Relaxed structures from a DFT study of Na on Mo's site in free-standing monolayer 2H-MoS2

They can include metastable forms and reference structures, such as a clean host or a free molecule. Learned potentials proposed many of the starting structures, and made any amorphous part.

A slab (Mo35NaS72, charge +2, net moment 1 μB), relaxed in r2SCAN+rVV10:
108
Lattice="19.0338 0 0 -9.5169 16.4837 0 0 0 19" pbc="T T F"
S 3.24 1.821 7.941
S 6.382 1.844 7.942
S 9.515 1.84 7.94
S 12.655 1.843 7.94
S 15.825 1.817 7.941
S 1.631 4.649 7.906
S 4.792 4.602 7.947
S 7.943 4.595 7.942
S 11.09 4.593 7.944
S 14.24 4.589 7.948
S -1.616 4.653 7.909
S -3.189 7.335 7.94
S 3.188 7.345 7.937
S 6.358 7.34 7.941
S 9.515 7.34 7.943
S 12.673 7.338 7.94
S -4.742 10.05 7.94
S -1.58 10.053 7.939
S 1.575 10.054 7.939
S 4.736 10.052 7.937
S 7.939 10.087 7.944
S 11.094 10.085 7.943
S -6.251 12.749 7.934
S 6.238 12.742 7.932
S -3.129 12.788 7.936
S -0.005 12.796 7.939
S 3.118 12.787 7.935
S -7.658 15.442 7.891
S 7.623 15.429 7.889
S -4.644 15.54 7.942
S 4.623 15.534 7.938
S -1.557 15.555 7.938
S 1.548 15.555 7.94
S 0 7.323 7.953
S 9.508 12.89 7.978
S 0.005 1.773 8.42
Mo 6.409 0.001 9.503
Mo 9.513 0.003 9.503
Mo 12.62 0.005 9.503
Mo 14.237 2.745 9.503
Mo 4.807 2.762 9.503
Mo 7.95 2.762 9.503
Mo 11.086 2.757 9.503
Mo 1.774 2.922 9.503
Mo 17.275 2.928 9.503
Mo 0.005 5.48 9.503
Mo 3.2 5.533 9.503
Mo 6.365 5.515 9.503
Mo 9.515 5.513 9.503
Mo 12.671 5.514 9.503
Mo 15.835 5.515 9.503
Mo -1.594 8.234 9.503
Mo 1.594 8.235 9.503
Mo 4.764 8.243 9.503
Mo 14.266 8.236 9.503
Mo 7.935 8.258 9.502
Mo 11.096 8.255 9.502
Mo -6.321 10.954 9.502
Mo -3.153 10.964 9.503
Mo -0.003 10.968 9.503
Mo 3.148 10.966 9.503
Mo 6.313 10.951 9.502
Mo 9.518 11.015 9.502
Mo -7.771 13.687 9.501
Mo -4.687 13.697 9.502
Mo -1.567 13.718 9.503
Mo 1.558 13.716 9.503
Mo 4.674 13.697 9.502
Mo 7.762 13.665 9.502
Na 9.499 15.984 9.495
Mo -6.204 16.447 9.502
Mo 6.186 16.415 9.5
S 0.005 1.771 10.582
S 9.509 12.89 11.025
S 3.24 1.82 11.064
S 6.382 1.844 11.064
S 9.515 1.84 11.066
S 12.655 1.843 11.066
S 15.826 1.815 11.063
S 1.631 4.649 11.1
S 4.792 4.602 11.059
S 7.943 4.596 11.064
S 11.09 4.594 11.062
S 14.24 4.589 11.058
S -1.616 4.652 11.097
S -3.189 7.335 11.066
S 0 7.323 11.053
S 3.189 7.345 11.069
S 6.359 7.34 11.064
S 9.515 7.341 11.062
S 12.673 7.339 11.066
S -4.743 10.051 11.065
S -1.58 10.053 11.067
S 1.575 10.054 11.066
S 4.737 10.053 11.067
S 7.939 10.087 11.06
S 11.094 10.085 11.061
S -6.253 12.75 11.07
S 6.238 12.742 11.072
S -3.129 12.788 11.069
S -0.005 12.796 11.067
S 3.119 12.787 11.07
S -7.662 15.443 11.109
S 7.627 15.429 11.111
S -4.645 15.54 11.063
S 4.625 15.535 11.067
S -1.557 15.555 11.068
S 1.548 15.555 11.066

A slab (Mo35NaS72, charge +2, net moment 1 μB), relaxed in r2SCAN+rVV10:
108
Lattice="19.0338 0 0 -9.5169 16.4837 0 0 0 19" pbc="T T F"
S 6.34 1.834 7.944
S 9.515 1.834 7.949
S 12.689 1.834 7.948
S -0.003 2.056 7.894
S 4.76 4.571 7.941
S 7.93 4.577 7.946
S 11.099 4.577 7.948
S 14.268 4.571 7.945
S -1.608 4.655 7.94
S 1.602 4.655 7.938
S -3.182 7.342 7.941
S 3.176 7.343 7.939
S 6.348 7.322 7.946
S 9.515 7.323 7.947
S 12.681 7.321 7.947
S -0.003 7.357 7.936
S -4.749 10.058 7.943
S -1.585 10.075 7.943
S 1.58 10.075 7.943
S 4.744 10.059 7.943
S 7.934 10.072 7.947
S 11.094 10.072 7.947
S -6.288 12.763 7.944
S -3.147 12.803 7.94
S -0.002 12.815 7.945
S 3.143 12.804 7.943
S 6.283 12.765 7.947
S -7.737 15.45 7.897
S -4.683 15.542 7.942
S 4.678 15.542 7.947
S 7.729 15.452 7.9
S -1.569 15.562 7.944
S 1.566 15.562 7.946
S 3.137 1.809 7.961
S 15.89 1.81 7.965
S 9.513 12.856 7.966
Mo 6.378 0.001 9.5
Mo 9.515 0.001 9.504
Mo 12.651 0.001 9.506
Mo 4.746 2.74 9.497
Mo 7.927 2.748 9.5
Mo 11.101 2.748 9.503
Mo 14.282 2.74 9.502
Mo -1.568 2.844 9.498
Mo 1.563 2.843 9.496
Mo -0.003 5.547 9.497
Mo 3.19 5.522 9.496
Mo 6.344 5.49 9.498
Mo 9.514 5.493 9.501
Mo 12.685 5.491 9.501
Mo 15.839 5.522 9.499
Mo 4.758 8.238 9.5
Mo 7.931 8.24 9.501
Mo 11.098 8.239 9.502
Mo 14.27 8.238 9.501
Mo -1.59 8.252 9.499
Mo 1.585 8.252 9.499
Mo -3.164 10.98 9.502
Mo -0.002 10.987 9.502
Mo 3.16 10.98 9.503
Mo 6.327 10.955 9.503
Mo 9.514 10.998 9.503
Mo 12.702 10.955 9.502
Mo -7.838 13.703 9.5
Mo -4.714 13.707 9.502
Mo -1.577 13.729 9.503
Mo 1.572 13.729 9.505
Mo 4.709 13.707 9.506
Mo 7.833 13.704 9.506
Mo -6.272 16.414 9.5
Mo 6.268 16.415 9.502
Na 9.514 16.482 9.498
S 3.137 1.812 11.034
S 15.893 1.812 11.037
S 9.515 12.856 11.04
S 6.338 1.836 11.055
S 9.513 1.836 11.056
S 12.69 1.836 11.06
S -0.002 2.057 11.1
S 4.758 4.571 11.053
S 7.928 4.578 11.054
S 11.099 4.578 11.056
S 14.27 4.572 11.057
S -1.606 4.656 11.056
S 1.602 4.655 11.054
S -3.18 7.341 11.059
S 3.176 7.34 11.057
S 6.346 7.32 11.053
S 9.514 7.322 11.055
S 12.682 7.321 11.055
S -0.002 7.354 11.06
S -4.749 10.057 11.061
S -1.585 10.072 11.059
S 1.579 10.072 11.06
S 4.744 10.056 11.061
S 7.934 10.07 11.058
S 11.094 10.071 11.058
S -6.288 12.764 11.06
S -3.148 12.803 11.064
S -0.003 12.813 11.062
S 3.142 12.802 11.067
S 6.284 12.763 11.063
S -7.736 15.455 11.102
S -4.684 15.543 11.059
S 4.681 15.543 11.063
S 7.734 15.454 11.106
S -1.572 15.563 11.062
S 1.565 15.563 11.064

A slab (Mo35NaS72, net moment 1 μB), relaxed in r2SCAN+rVV10:
108
Lattice="19.0338 0 0 -9.5169 16.4837 0 0 0 19" pbc="T T F"
S 6.354 1.837 7.946
S 9.522 1.837 7.946
S 12.696 1.837 7.947
S -0.002 2.037 7.907
S 1.607 4.647 7.944
S 4.769 4.582 7.943
S 7.939 4.582 7.944
S 11.106 4.58 7.945
S 14.277 4.575 7.944
S -1.6 4.659 7.94
S -3.175 7.346 7.941
S 3.178 7.343 7.938
S 6.353 7.326 7.943
S 9.521 7.327 7.944
S 12.688 7.325 7.945
S 0.002 7.358 7.936
S -4.742 10.061 7.942
S -1.58 10.077 7.94
S 1.58 10.074 7.94
S 4.743 10.056 7.939
S 7.941 10.077 7.945
S 11.101 10.077 7.944
S -6.279 12.767 7.943
S -3.142 12.806 7.939
S -0.002 12.815 7.942
S 3.136 12.8 7.937
S 6.274 12.758 7.942
S 7.709 15.44 7.893
S -7.75 15.459 7.907
S 4.669 15.538 7.943
S -4.687 15.55 7.947
S -1.567 15.564 7.942
S 1.563 15.563 7.942
S 3.166 1.825 7.96
S 15.899 1.801 7.97
S 9.511 12.872 7.972
Mo 6.385 0.001 9.503
Mo 9.517 0.002 9.504
Mo 12.648 -0.001 9.503
Mo 14.291 2.744 9.501
Mo -1.543 2.848 9.5
Mo 1.592 2.827 9.5
Mo 4.764 2.75 9.501
Mo 7.938 2.753 9.502
Mo 11.108 2.751 9.502
Mo -3.188 5.527 9.501
Mo 3.194 5.528 9.5
Mo 6.353 5.497 9.5
Mo 9.522 5.497 9.501
Mo 12.692 5.493 9.501
Mo 0.002 5.55 9.5
Mo -4.756 8.242 9.501
Mo 4.76 8.24 9.499
Mo 7.937 8.244 9.5
Mo 11.104 8.244 9.501
Mo -1.584 8.257 9.501
Mo 1.588 8.255 9.5
Mo -6.324 10.958 9.502
Mo -3.157 10.982 9.503
Mo 0 10.988 9.502
Mo 3.158 10.978 9.501
Mo 6.323 10.953 9.5
Mo 9.522 11.005 9.501
Mo -7.819 13.722 9.501
Mo -4.708 13.709 9.503
Mo -1.573 13.731 9.504
Mo 1.57 13.728 9.503
Mo 4.701 13.702 9.502
Mo 7.817 13.697 9.502
Mo -6.27 16.448 9.502
Mo 6.254 16.408 9.5
Na 9.501 16.472 9.498
S 3.165 1.827 11.043
S 15.901 1.801 11.03
S 9.51 12.87 11.03
S 6.353 1.839 11.059
S 9.521 1.839 11.059
S 12.697 1.839 11.057
S -0.003 2.035 11.091
S 1.607 4.647 11.055
S 4.769 4.583 11.057
S 7.938 4.584 11.058
S 11.106 4.582 11.058
S 14.278 4.575 11.058
S -1.599 4.659 11.06
S -3.175 7.345 11.061
S 3.179 7.343 11.061
S 6.353 7.326 11.056
S 9.52 7.327 11.057
S 12.688 7.325 11.057
S 0.003 7.358 11.064
S -4.743 10.06 11.062
S -1.58 10.075 11.063
S 1.581 10.073 11.062
S 4.744 10.055 11.061
S 7.94 10.076 11.055
S 11.1 10.077 11.058
S -6.281 12.767 11.062
S -3.142 12.805 11.067
S -0.002 12.814 11.064
S 3.137 12.799 11.067
S 6.274 12.757 11.06
S 7.713 15.44 11.107
S -7.752 15.461 11.094
S 4.672 15.538 11.061
S -4.688 15.551 11.058
S -1.567 15.564 11.065
S 1.564 15.563 11.065

A slab (Mo35NaS72, net moment 3 μB), relaxed in r2SCAN+rVV10:
108
Lattice="19.0338 0 0 -9.5169 16.4837 0 0 0 19" pbc="T T F"
S 6.356 1.838 7.946
S 9.525 1.833 7.946
S 12.698 1.829 7.947
S 0.032 2.046 7.915
S 4.772 4.586 7.945
S 7.941 4.579 7.945
S 11.109 4.575 7.946
S 14.28 4.565 7.947
S -1.593 4.651 7.942
S 1.609 4.664 7.936
S -3.18 7.34 7.943
S 3.175 7.346 7.94
S 6.35 7.324 7.945
S 9.521 7.32 7.945
S 12.688 7.318 7.945
S -0.004 7.36 7.938
S -4.756 10.063 7.942
S -1.592 10.076 7.941
S 1.571 10.074 7.94
S 4.735 10.053 7.939
S 7.93 10.064 7.943
S 11.098 10.067 7.946
S 6.27 12.75 7.938
S -6.301 12.786 7.936
S -3.156 12.807 7.94
S -0.012 12.813 7.941
S 3.129 12.796 7.937
S 7.724 15.429 7.903
S -7.774 15.495 7.932
S -4.698 15.547 7.933
S 4.669 15.531 7.942
S -1.576 15.565 7.942
S 1.559 15.559 7.942
S 3.171 1.835 7.963
S 15.909 1.799 7.974
S 9.509 12.839 7.964
Mo 6.372 0.001 9.502
Mo 9.512 -0.001 9.503
Na 18.96 0.005 9.498
Mo 7.941 2.749 9.502
Mo 11.111 2.745 9.503
Mo 14.293 2.732 9.503
Mo -1.55 2.843 9.502
Mo 4.77 2.755 9.502
Mo 1.607 2.86 9.502
Mo -3.184 5.519 9.503
Mo 3.194 5.532 9.501
Mo 6.355 5.496 9.501
Mo 9.524 5.492 9.502
Mo 12.694 5.487 9.503
Mo 0.004 5.551 9.502
Mo 4.756 8.239 9.501
Mo 7.935 8.236 9.501
Mo 11.104 8.236 9.501
Mo 14.271 8.24 9.502
Mo -1.592 8.256 9.502
Mo 1.582 8.256 9.501
Mo 6.315 10.945 9.5
Mo -3.171 10.982 9.502
Mo -0.011 10.988 9.502
Mo 3.149 10.975 9.501
Mo 9.511 10.986 9.5
Mo 12.697 10.969 9.501
Mo -7.861 13.692 9.5
Mo -4.726 13.718 9.501
Mo -1.584 13.731 9.502
Mo 1.562 13.725 9.502
Mo 4.696 13.695 9.501
Mo 7.824 13.674 9.5
Mo 6.262 16.391 9.501
Mo -6.252 16.455 9.501
Mo 3.129 16.476 9.503
S 3.171 1.834 11.04
S 15.91 1.798 11.03
S 9.509 12.839 11.036
S 6.355 1.838 11.058
S 9.524 1.833 11.059
S 12.698 1.829 11.059
S 0.033 2.043 11.087
S 4.772 4.586 11.058
S 7.94 4.58 11.059
S 11.109 4.575 11.059
S 14.28 4.565 11.058
S -1.592 4.651 11.063
S 1.609 4.664 11.067
S -3.18 7.341 11.062
S 3.175 7.346 11.063
S 6.35 7.324 11.057
S 9.521 7.321 11.058
S 12.688 7.319 11.059
S -0.004 7.36 11.066
S -4.756 10.063 11.061
S -1.592 10.076 11.063
S 1.571 10.074 11.063
S 4.736 10.053 11.062
S 7.93 10.064 11.057
S 11.097 10.068 11.056
S 6.27 12.749 11.062
S -6.302 12.787 11.065
S -3.157 12.807 11.064
S -0.012 12.813 11.063
S 3.13 12.796 11.066
S 7.726 15.428 11.097
S -7.776 15.495 11.067
S -4.699 15.547 11.069
S 4.671 15.53 11.061
S -1.577 15.564 11.062
S 1.559 15.558 11.063

A slab (Mo35NaS72, charge +1), relaxed in r2SCAN+rVV10:
108
Lattice="19.0338 0 0 -9.5169 16.4837 0 0 0 19" pbc="T T F"
S 6.346 1.837 7.941
S 9.518 1.837 7.944
S 12.688 1.836 7.945
S -0.001 2.059 7.895
S 4.765 4.575 7.938
S 7.934 4.579 7.941
S 11.1 4.579 7.943
S 14.268 4.574 7.942
S -1.607 4.66 7.939
S 1.606 4.66 7.937
S -3.18 7.345 7.937
S 3.179 7.346 7.935
S 6.351 7.323 7.941
S 9.517 7.323 7.942
S 12.683 7.322 7.942
S -0.001 7.361 7.931
S -4.746 10.058 7.94
S -1.582 10.077 7.938
S 1.582 10.077 7.938
S 4.745 10.059 7.94
S 7.936 10.07 7.944
S 11.097 10.07 7.945
S -6.283 12.761 7.945
S -3.143 12.803 7.937
S 0 12.816 7.941
S 3.143 12.804 7.939
S 6.283 12.763 7.947
S -7.733 15.45 7.9
S -4.677 15.542 7.943
S 4.676 15.543 7.947
S 7.731 15.452 7.903
S -1.565 15.563 7.941
S 1.566 15.563 7.943
S 3.142 1.812 7.962
S 15.889 1.812 7.964
S 9.515 12.855 7.968
Na 0 -0.001 9.497
Mo 6.383 0.002 9.501
Mo 9.517 0.003 9.503
Mo 12.65 0.002 9.504
Mo 4.752 2.743 9.497
Mo 14.281 2.743 9.501
Mo -1.567 2.848 9.497
Mo 1.566 2.848 9.496
Mo 7.931 2.75 9.499
Mo 11.102 2.75 9.502
Mo 3.194 5.526 9.495
Mo 6.348 5.493 9.497
Mo 9.517 5.494 9.5
Mo 12.685 5.493 9.5
Mo 15.839 5.526 9.498
Mo 0 5.552 9.495
Mo 4.761 8.24 9.498
Mo 7.933 8.239 9.5
Mo 11.1 8.238 9.501
Mo 14.272 8.24 9.5
Mo -1.587 8.255 9.498
Mo 1.587 8.255 9.497
Mo -3.161 10.98 9.501
Mo 0 10.988 9.501
Mo 3.16 10.981 9.502
Mo 6.328 10.953 9.503
Mo 9.516 10.996 9.503
Mo 12.706 10.953 9.503
Mo -7.833 13.701 9.502
Mo -4.709 13.707 9.502
Mo -1.574 13.73 9.503
Mo 1.573 13.729 9.504
Mo 4.708 13.707 9.505
Mo 7.833 13.702 9.506
Mo -6.266 16.415 9.501
Mo 6.266 16.416 9.502
S 3.142 1.815 11.034
S 15.892 1.815 11.036
S 9.517 12.854 11.04
S 6.344 1.839 11.057
S 9.516 1.839 11.059
S 12.689 1.839 11.06
S 0 2.059 11.097
S 4.764 4.575 11.054
S 7.932 4.58 11.056
S 11.1 4.581 11.058
S 14.27 4.576 11.057
S -1.605 4.661 11.055
S 1.606 4.66 11.053
S -3.179 7.344 11.06
S 3.178 7.343 11.058
S 6.349 7.321 11.056
S 9.516 7.322 11.058
S 12.683 7.322 11.058
S 0 7.359 11.061
S -4.745 10.056 11.063
S -1.582 10.074 11.061
S 1.581 10.073 11.061
S 4.744 10.055 11.062
S 7.936 10.068 11.06
S 11.097 10.068 11.06
S -6.284 12.762 11.061
S -3.143 12.802 11.067
S -0.001 12.813 11.064
S 3.142 12.802 11.069
S 6.283 12.761 11.063
S -7.733 15.455 11.102
S -4.677 15.544 11.059
S 4.678 15.544 11.063
S 7.735 15.455 11.105
S -1.567 15.564 11.063
S 1.565 15.564 11.065

A slab (Mo35NaS72, charge +1, net moment 2 μB), relaxed in r2SCAN+rVV10:
108
Lattice="19.0338 0 0 -9.5169 16.4837 0 0 0 19" pbc="T T F"
S 6.336 1.83 7.945
S 9.516 1.831 7.948
S 12.695 1.83 7.945
S -0.001 2.084 7.892
S 4.757 4.567 7.946
S 7.929 4.574 7.947
S 11.103 4.574 7.947
S 14.275 4.567 7.946
S -1.605 4.667 7.941
S 1.602 4.667 7.94
S -3.179 7.346 7.94
S 3.177 7.346 7.94
S 6.346 7.318 7.947
S 9.516 7.318 7.947
S 12.686 7.318 7.947
S -0.001 7.364 7.937
S -4.748 10.06 7.941
S -1.584 10.077 7.94
S 1.581 10.077 7.94
S 4.745 10.059 7.941
S 7.931 10.065 7.947
S 11.1 10.065 7.947
S -6.299 12.77 7.946
S -3.149 12.803 7.939
S -0.002 12.813 7.941
S 3.145 12.803 7.939
S 6.296 12.77 7.946
S -7.752 15.468 7.906
S -4.686 15.539 7.941
S 4.683 15.539 7.942
S 7.749 15.468 7.906
S -1.571 15.56 7.942
S 1.568 15.56 7.942
S 3.123 1.811 7.97
S 15.908 1.811 7.97
S 9.515 12.833 7.961
Na -0.001 0.018 9.502
Mo 4.744 2.733 9.499
Mo 7.926 2.744 9.5
Mo 11.105 2.744 9.5
Mo 14.287 2.733 9.5
Mo -1.565 2.861 9.5
Mo 1.562 2.861 9.499
Mo -3.192 5.529 9.499
Mo 3.189 5.529 9.499
Mo 6.342 5.487 9.5
Mo 9.516 5.487 9.5
Mo 12.69 5.487 9.5
Mo -0.001 5.558 9.499
Mo 4.758 8.239 9.5
Mo 7.931 8.234 9.5
Mo 11.1 8.234 9.5
Mo 14.273 8.24 9.5
Mo -1.588 8.258 9.499
Mo 1.586 8.258 9.499
Mo -6.327 10.956 9.5
Mo -3.164 10.981 9.5
Mo -0.002 10.988 9.5
Mo 3.161 10.98 9.5
Mo 6.324 10.956 9.5
Mo 9.515 10.984 9.501
Mo -7.867 13.693 9.501
Mo -4.715 13.707 9.5
Mo -1.576 13.727 9.5
Mo 1.573 13.727 9.5
Mo 4.712 13.706 9.5
Mo 7.864 13.693 9.501
Mo -6.283 16.396 9.5
Mo 6.28 16.396 9.501
Mo -3.14 16.48 9.5
Mo -0.002 16.48 9.5
Mo 3.137 16.48 9.5
S 3.123 1.812 11.029
S 15.908 1.812 11.03
S 9.516 12.833 11.041
S 6.336 1.83 11.054
S 9.515 1.831 11.052
S 12.695 1.83 11.055
S -0.001 2.086 11.108
S 4.756 4.567 11.053
S 7.929 4.574 11.052
S 11.103 4.574 11.053
S 14.275 4.567 11.053
S -1.604 4.667 11.058
S 1.602 4.667 11.058
S -3.179 7.346 11.059
S 3.176 7.346 11.059
S 6.345 7.318 11.052
S 9.516 7.317 11.053
S 12.686 7.318 11.053
S -0.001 7.364 11.062
S -4.747 10.059 11.059
S -1.584 10.077 11.059
S 1.581 10.077 11.059
S 4.744 10.059 11.059
S 7.93 10.064 11.054
S 11.101 10.064 11.054
S -6.298 12.77 11.055
S -3.148 12.803 11.061
S -0.002 12.813 11.059
S 3.145 12.802 11.061
S 6.295 12.769 11.056
S -7.75 15.467 11.096
S -4.686 15.539 11.059
S 4.683 15.539 11.059
S 7.748 15.467 11.096
S -1.571 15.56 11.058
S 1.567 15.56 11.058

A slab (Mo35NaS72, charge +1), relaxed in HSE06:
108
Lattice="18.902 0 0 -9.451 16.3696 0 0 0 19" pbc="T T F"
S 6.3 1.826 7.95
S 9.451 1.825 7.949
S 12.602 1.825 7.949
S 0.001 2.067 7.905
S 4.731 4.543 7.95
S 7.878 4.548 7.948
S 11.024 4.548 7.948
S 14.171 4.543 7.949
S -1.594 4.639 7.946
S 1.594 4.638 7.946
S -3.158 7.295 7.945
S 0 7.314 7.941
S 3.158 7.295 7.945
S 6.306 7.272 7.949
S 9.451 7.272 7.948
S 12.596 7.272 7.949
S -4.712 9.987 7.946
S -1.57 10.007 7.944
S 1.57 10.007 7.944
S 4.712 9.987 7.945
S 7.882 10.001 7.949
S 11.02 10.001 7.95
S -6.231 12.669 7.946
S -3.117 12.712 7.942
S 0 12.726 7.944
S 3.117 12.712 7.941
S 6.231 12.67 7.946
S -7.662 15.336 7.905
S 7.66 15.337 7.905
S -4.638 15.431 7.946
S 4.636 15.431 7.946
S -1.554 15.457 7.946
S 1.554 15.456 7.946
S 3.115 1.799 7.977
S 15.786 1.799 7.975
S 9.451 12.772 7.976
Na 0 0 9.496
Mo 6.34 0.001 9.499
Mo 9.451 0.003 9.499
Mo 12.562 0.001 9.499
Mo 4.72 2.725 9.5
Mo 7.877 2.732 9.498
Mo 11.025 2.732 9.498
Mo 14.183 2.725 9.499
Mo -1.555 2.848 9.499
Mo 1.555 2.848 9.5
Mo -3.171 5.49 9.499
Mo 0 5.521 9.499
Mo 3.171 5.49 9.499
Mo 6.304 5.455 9.498
Mo 9.451 5.456 9.498
Mo 12.598 5.455 9.498
Mo -1.576 8.201 9.498
Mo 1.577 8.201 9.499
Mo 4.729 8.183 9.498
Mo 7.879 8.182 9.498
Mo 11.024 8.182 9.498
Mo 14.173 8.183 9.498
Mo -6.282 10.879 9.499
Mo -3.137 10.904 9.499
Mo 0 10.913 9.498
Mo 3.137 10.904 9.498
Mo 6.282 10.879 9.499
Mo 9.451 10.92 9.499
Mo -7.761 13.599 9.499
Mo -4.67 13.609 9.5
Mo -1.56 13.634 9.499
Mo 1.56 13.634 9.499
Mo 4.67 13.609 9.499
Mo 7.762 13.599 9.501
Mo -6.207 16.292 9.501
Mo 6.207 16.292 9.499
S 3.116 1.8 11.024
S 6.301 1.826 11.048
S 9.451 1.825 11.048
S 12.602 1.826 11.048
S 15.786 1.799 11.023
S 4.732 4.544 11.048
S 7.879 4.549 11.048
S 11.024 4.549 11.048
S 14.171 4.543 11.048
S 6.307 7.272 11.048
S 9.451 7.272 11.048
S 12.596 7.272 11.048
S 7.882 10 11.048
S 11.02 10 11.048
S 9.452 12.771 11.024
S 0 2.065 11.094
S -1.594 4.639 11.053
S 1.594 4.639 11.054
S -3.158 7.296 11.052
S 0 7.315 11.056
S 3.158 7.296 11.052
S -4.712 9.987 11.052
S -1.57 10.007 11.053
S 1.57 10.007 11.053
S 4.712 9.987 11.052
S -6.231 12.669 11.054
S -3.116 12.712 11.057
S 0 12.726 11.053
S 3.116 12.712 11.056
S 6.23 12.669 11.053
S -7.662 15.337 11.095
S 7.663 15.336 11.094
S -4.636 15.431 11.054
S 4.637 15.431 11.053
S -1.554 15.456 11.052
S 1.554 15.456 11.052

A slab (Mo35NaS72, net moment 1 μB), relaxed in HSE06:
108
Lattice="18.902 0 0 -9.451 16.3696 0 0 0 19" pbc="T T F"
S -0.006 2.04 7.911
S -1.59 4.634 7.947
S -3.155 7.295 7.949
S 0.001 7.309 7.945
S 3.155 7.293 7.948
S -4.711 9.989 7.949
S -1.571 10.005 7.947
S 1.567 10.003 7.948
S -6.233 12.674 7.948
S -3.12 12.715 7.944
S -0.004 12.724 7.947
S 3.109 12.707 7.945
S 6.22 12.664 7.95
S -7.684 15.341 7.908
S 7.637 15.323 7.902
S -4.652 15.44 7.949
S 4.627 15.424 7.949
S -1.557 15.455 7.946
S 1.549 15.454 7.948
S 3.143 1.813 7.966
S 6.309 1.825 7.951
S 9.454 1.825 7.952
S 12.607 1.824 7.954
S 15.79 1.785 7.981
S 11.027 4.549 7.953
S 14.176 4.543 7.952
S 1.596 4.62 7.951
S 4.735 4.552 7.952
S 7.882 4.551 7.952
S 6.307 7.276 7.954
S 9.452 7.276 7.954
S 12.598 7.274 7.954
S 4.707 9.984 7.95
S 7.884 10.006 7.956
S 11.021 10.006 7.953
S 9.441 12.784 7.984
Mo 6.341 -0.001 9.499
Mo 9.448 0.001 9.5
Mo 4.731 2.731 9.499
Mo 7.882 2.734 9.5
Mo 11.029 2.731 9.501
Mo 14.19 2.725 9.501
Mo -1.531 2.839 9.499
Mo 1.585 2.816 9.498
Mo -3.168 5.489 9.501
Mo 0.001 5.515 9.5
Mo 3.17 5.49 9.501
Mo 6.309 5.459 9.501
Mo 9.454 5.459 9.501
Mo 12.602 5.454 9.501
Mo -4.725 8.185 9.501
Mo -1.575 8.2 9.501
Mo 1.575 8.198 9.502
Mo 4.725 8.182 9.503
Mo 7.88 8.186 9.503
Mo 11.025 8.186 9.502
Mo -6.281 10.881 9.501
Mo -3.137 10.905 9.501
Mo -0.003 10.911 9.501
Mo 3.131 10.9 9.503
Mo 6.275 10.876 9.503
Mo 9.455 10.927 9.502
Mo -7.756 13.624 9.5
Mo -4.674 13.612 9.499
Mo -1.564 13.635 9.5
Mo 1.554 13.631 9.501
Mo 4.659 13.603 9.502
Mo 7.749 13.594 9.503
Mo -6.219 16.333 9.498
Mo 6.196 16.285 9.5
Mo 3.105 16.366 9.501
Na 9.437 16.359 9.495
S 3.143 1.812 11.03
S 6.309 1.824 11.047
S 9.454 1.824 11.048
S 12.607 1.825 11.047
S 15.792 1.786 11.019
S 7.882 4.55 11.05
S 11.027 4.548 11.049
S 14.177 4.542 11.05
S 1.595 4.618 11.049
S 4.735 4.55 11.049
S 12.599 7.273 11.049
S 7.884 10.006 11.05
S 9.443 12.785 11.02
S -4.653 15.441 11.047
S -0.006 2.037 11.084
S -1.59 4.633 11.053
S -3.155 7.295 11.053
S 0.001 7.308 11.058
S 3.155 7.291 11.055
S 6.307 7.275 11.05
S 9.453 7.275 11.05
S -4.71 9.989 11.053
S -1.571 10.006 11.055
S 1.566 10.003 11.056
S 4.707 9.984 11.056
S 11.023 10.006 11.051
S -6.233 12.676 11.053
S -3.121 12.716 11.056
S -0.006 12.725 11.055
S 3.108 12.708 11.06
S 6.22 12.665 11.056
S -7.686 15.344 11.087
S 7.641 15.325 11.098
S 4.628 15.425 11.055
S -1.558 15.456 11.053
S 1.548 15.454 11.054
